Relaxed structures: Pm-3m CsCl(110) on Pnma GeSe(100)

5 cells of CsCl(110) on 7 of GeSe(100), with [1-10] along [011]; the film is strained by +3.8% and −1.5% in the plane and −0.9% along its normal. The learned potential PET-MAD placed the film on the substrate, for up to three pairs of terminations. DFT then relaxed up to 6 Å on each side of the interface, with the rest of the substrate held and the rest of the film rigid, and the same atoms of each slab alone.

The interface (35 Cl, 35 Cs, 70 Ge and 70 Se atoms), relaxed in r2SCAN+rVV10:
210
Lattice="3.7854 4.5711 0 -15.1417 13.7133 0 0 0 60.48" pbc="T T F"
Ge -0.952 2.819 7.592
Ge -4.737 7.391 7.592
Ge -0.952 7.391 7.592
Ge -12.308 11.962 7.592
Ge -8.523 11.962 7.592
Ge -4.737 11.962 7.592
Ge -12.308 16.533 7.592
Se -2.842 4.536 7.804
Se 0.943 4.536 7.804
Se -6.628 9.107 7.804
Se -2.842 9.107 7.804
Se -14.198 13.678 7.804
Se -10.413 13.678 7.804
Se -6.628 13.678 7.804
Se -0.948 2.262 10.065
Se -4.734 6.833 10.065
Se -0.948 6.833 10.065
Se -12.305 11.404 10.065
Se -8.519 11.404 10.065
Se -4.734 11.404 10.065
Se -12.305 15.975 10.065
Ge -2.841 5.123 10.281
Ge 0.944 5.123 10.281
Ge -10.412 9.694 10.281
Ge -6.627 9.694 10.281
Ge -2.842 9.694 10.281
Ge -14.198 14.265 10.281
Ge -10.412 14.265 10.281
Ge -0.946 4.04 13.109
Ge 2.839 4.04 13.109
Ge -8.517 8.611 13.109
Ge -4.732 8.611 13.109
Ge -0.946 8.611 13.109
Ge -12.303 13.182 13.109
Ge -8.517 13.182 13.109
Se 0.946 2.337 13.377
Se -6.625 6.908 13.377
Se -2.839 6.908 13.377
Se 0.946 6.908 13.377
Se -10.41 11.479 13.377
Se -6.625 11.479 13.377
Se -10.41 16.05 13.377
Se -4.732 4.623 15.605
Se -0.946 4.623 15.605
Se 2.839 4.623 15.605
Se -8.517 9.194 15.605
Se -4.732 9.194 15.605
Se -12.303 13.765 15.605
Se -8.517 13.765 15.605
Ge 0.946 1.754 15.873
Ge -6.625 6.325 15.873
Ge -2.839 6.325 15.873
Ge 0.946 6.325 15.873
Ge -10.41 10.896 15.873
Ge -6.625 10.896 15.873
Ge -10.41 15.467 15.873
Ge -0.946 2.817 18.561
Ge -4.732 7.388 18.561
Ge -0.946 7.388 18.561
Ge -12.303 11.959 18.561
Ge -8.517 11.959 18.561
Ge -4.732 11.959 18.561
Ge -12.303 16.53 18.561
Se -2.839 4.519 18.829
Se 0.946 4.52 18.829
Se -6.624 9.091 18.829
Se -2.839 9.091 18.829
Se -14.195 13.662 18.829
Se -10.41 13.662 18.829
Se -6.625 13.662 18.829
Se -0.946 2.234 21.057
Se -4.732 6.805 21.057
Se -0.946 6.805 21.057
Se -12.303 11.376 21.057
Se -8.517 11.376 21.057
Se -4.732 11.376 21.057
Se -12.303 15.947 21.057
Ge -2.839 5.103 21.325
Ge 0.946 5.103 21.325
Ge -10.41 9.674 21.325
Ge -6.625 9.674 21.325
Ge -2.839 9.674 21.325
Ge -14.195 14.245 21.325
Ge -10.41 14.245 21.325
Ge -0.946 4.04 24.013
Ge 2.839 4.04 24.013
Ge -8.517 8.611 24.013
Ge -4.732 8.611 24.013
Ge -0.946 8.611 24.013
Ge -12.303 13.182 24.013
Ge -8.517 13.182 24.013
Se 0.946 2.337 24.281
Se -6.625 6.908 24.281
Se -2.839 6.908 24.281
Se 0.946 6.908 24.281
Se -10.41 11.479 24.281
Se -6.625 11.479 24.281
Se -10.41 16.05 24.281
Se -4.732 4.623 26.509
Se -0.946 4.623 26.509
Se 2.839 4.623 26.509
Se -8.517 9.194 26.509
Se -4.732 9.194 26.509
Se -12.303 13.765 26.509
Se -8.517 13.765 26.509
Ge 0.946 1.754 26.777
Ge -6.625 6.325 26.777
Ge -2.839 6.325 26.777
Ge 0.946 6.325 26.777
Ge -10.41 10.896 26.777
Ge -6.625 10.896 26.777
Ge -10.41 15.467 26.777
Ge -0.918 7.441 29.539
Ge -0.905 2.824 29.588
Ge -4.685 7.404 29.595
Ge -12.315 11.908 29.586
Ge -8.475 11.933 29.596
Ge -4.743 11.953 29.612
Ge -12.297 16.507 29.623
Se -10.405 13.633 29.733
Se 0.987 4.541 29.819
Se -2.802 4.552 29.793
Se -6.614 9.086 29.777
Se -2.807 9.148 29.799
Se -14.193 13.626 29.782
Se -6.624 13.659 29.868
Se -0.921 6.84 32.035
Se -0.9 2.283 32.065
Se -4.681 6.848 32.085
Se -8.505 11.34 32.099
Se -12.324 11.382 32.087
Se -4.718 11.38 32.102
Se -12.293 15.863 32.127
Ge -6.611 9.601 32.247
Ge -10.386 14.157 32.169
Ge -2.823 5.078 32.283
Ge 0.993 5.187 32.26
Ge -2.767 9.718 32.278
Ge -14.214 14.163 32.311
Ge -10.42 9.695 32.397
Cl -10.666 10.981 35.54
Cs 1.767 3.614 35.637
Cl -4.674 5.427 35.56
Cl -7.68 8.245 35.631
Cs -4.336 9.045 35.613
Cs -7.247 11.92 35.597
Cl -13.695 13.758 35.604
Cl -1.655 2.685 35.66
Cs -1.239 6.377 35.693
Cs -10.28 14.707 35.714
Cs -0.118 1.352 38.478
Cs -3.145 4.107 38.475
Cl 0.265 4.998 38.48
Cs -6.184 6.822 38.452
Cl -2.775 7.749 38.455
Cs -9.17 9.603 38.455
Cl -5.784 10.504 38.451
Cs -12.185 12.356 38.474
Cl -8.791 13.266 38.451
Cl -11.823 16.003 38.477
Cl -1.618 2.734 41.338
Cs 1.789 3.648 41.338
Cl -4.646 5.476 41.338
Cs -1.24 6.391 41.338
Cl -7.675 8.219 41.338
Cs -4.268 9.133 41.338
Cl -10.703 10.962 41.338
Cs -7.296 11.876 41.338
Cl -13.731 13.704 41.338
Cs -10.325 14.619 41.338
Cs -0.104 1.362 44.205
Cs -3.132 4.105 44.205
Cl 0.275 5.019 44.205
Cs -6.16 6.848 44.205
Cl -2.754 7.762 44.205
Cs -9.189 9.59 44.205
Cl -5.782 10.505 44.205
Cs -12.217 12.333 44.205
Cl -8.81 13.247 44.205
Cl -11.839 15.99 44.205
Cl -1.618 2.734 47.072
Cs 1.789 3.648 47.072
Cl -4.646 5.476 47.072
Cs -1.24 6.391 47.072
Cl -7.675 8.219 47.072
Cs -4.268 9.133 47.072
Cl -10.703 10.962 47.072
Cs -7.296 11.876 47.072
Cl -13.731 13.704 47.072
Cs -10.325 14.619 47.072
Cs -0.094 1.37 49.958
Cs -3.122 4.113 49.958
Cl 0.277 5.02 49.98
Cs -6.151 6.856 49.958
Cl -2.752 7.762 49.98
Cs -9.179 9.598 49.958
Cl -5.78 10.505 49.98
Cs -12.207 12.341 49.958
Cl -8.808 13.248 49.98
Cl -11.837 15.99 49.98
Cl -1.619 2.728 52.797
Cs 1.792 3.647 52.819
Cl -4.648 5.471 52.797
Cs -1.236 6.39 52.819
Cl -7.676 8.214 52.797
Cs -4.264 9.133 52.819
Cl -10.704 10.957 52.797
Cs -7.293 11.875 52.819
Cl -13.733 13.699 52.797
Cs -10.321 14.618 52.819

The strained slab of Pm-3m CsCl(110) alone (35 Cl and 35 Cs atoms), relaxed in r2SCAN+rVV10:
70
Lattice="3.7854 4.5711 0 -15.1417 13.7133 0 0 0 30.72" pbc="T T F"
Cs 1.789 3.653 6.743
Cs -1.241 6.386 6.741
Cs -4.251 9.135 6.741
Cs -7.291 11.867 6.746
Cs -10.317 14.62 6.739
Cl -1.62 2.722 6.757
Cl -4.646 5.471 6.761
Cl -7.676 8.217 6.757
Cl -10.703 10.96 6.758
Cl -13.731 13.702 6.762
Cs -0.106 1.353 9.594
Cs -3.135 4.09 9.603
Cl 0.27 5.018 9.586
Cs -6.158 6.852 9.6
Cl -2.753 7.758 9.587
Cs -9.182 9.591 9.601
Cl -5.781 10.5 9.584
Cs -12.218 12.341 9.593
Cl -8.808 13.246 9.583
Cl -11.845 15.985 9.586
Cl -1.617 2.734 12.5
Cs 1.79 3.648 12.5
Cl -4.646 5.477 12.5
Cs -1.239 6.391 12.5
Cl -7.674 8.22 12.5
Cs -4.267 9.134 12.5
Cl -10.702 10.962 12.5
Cs -7.296 11.876 12.5
Cl -13.731 13.705 12.5
Cs -10.324 14.619 12.5
Cs -0.103 1.363 15.367
Cs -3.131 4.106 15.367
Cl 0.275 5.02 15.367
Cs -6.16 6.848 15.367
Cl -2.753 7.762 15.367
Cs -9.188 9.591 15.367
Cl -5.781 10.505 15.367
Cs -12.216 12.334 15.367
Cl -8.81 13.248 15.367
Cl -11.838 15.99 15.367
Cl -1.617 2.734 18.234
Cs 1.79 3.648 18.234
Cl -4.646 5.477 18.234
Cs -1.239 6.391 18.234
Cl -7.674 8.22 18.234
Cs -4.267 9.134 18.234
Cl -10.702 10.962 18.234
Cs -7.296 11.876 18.234
Cl -13.731 13.705 18.234
Cs -10.324 14.619 18.234
Cs -0.093 1.371 21.119
Cs -3.122 4.114 21.119
Cl 0.277 5.02 21.142
Cs -6.15 6.856 21.119
Cl -2.751 7.763 21.142
Cs -9.178 9.599 21.119
Cl -5.779 10.505 21.142
Cs -12.207 12.341 21.119
Cl -8.808 13.248 21.142
Cl -11.836 15.991 21.142
Cl -1.619 2.729 23.959
Cs 1.793 3.648 23.981
Cl -4.647 5.472 23.959
Cs -1.235 6.391 23.981
Cl -7.676 8.214 23.959
Cs -4.263 9.133 23.981
Cl -10.704 10.957 23.959
Cs -7.292 11.876 23.981
Cl -13.732 13.7 23.959
Cs -10.32 14.619 23.981
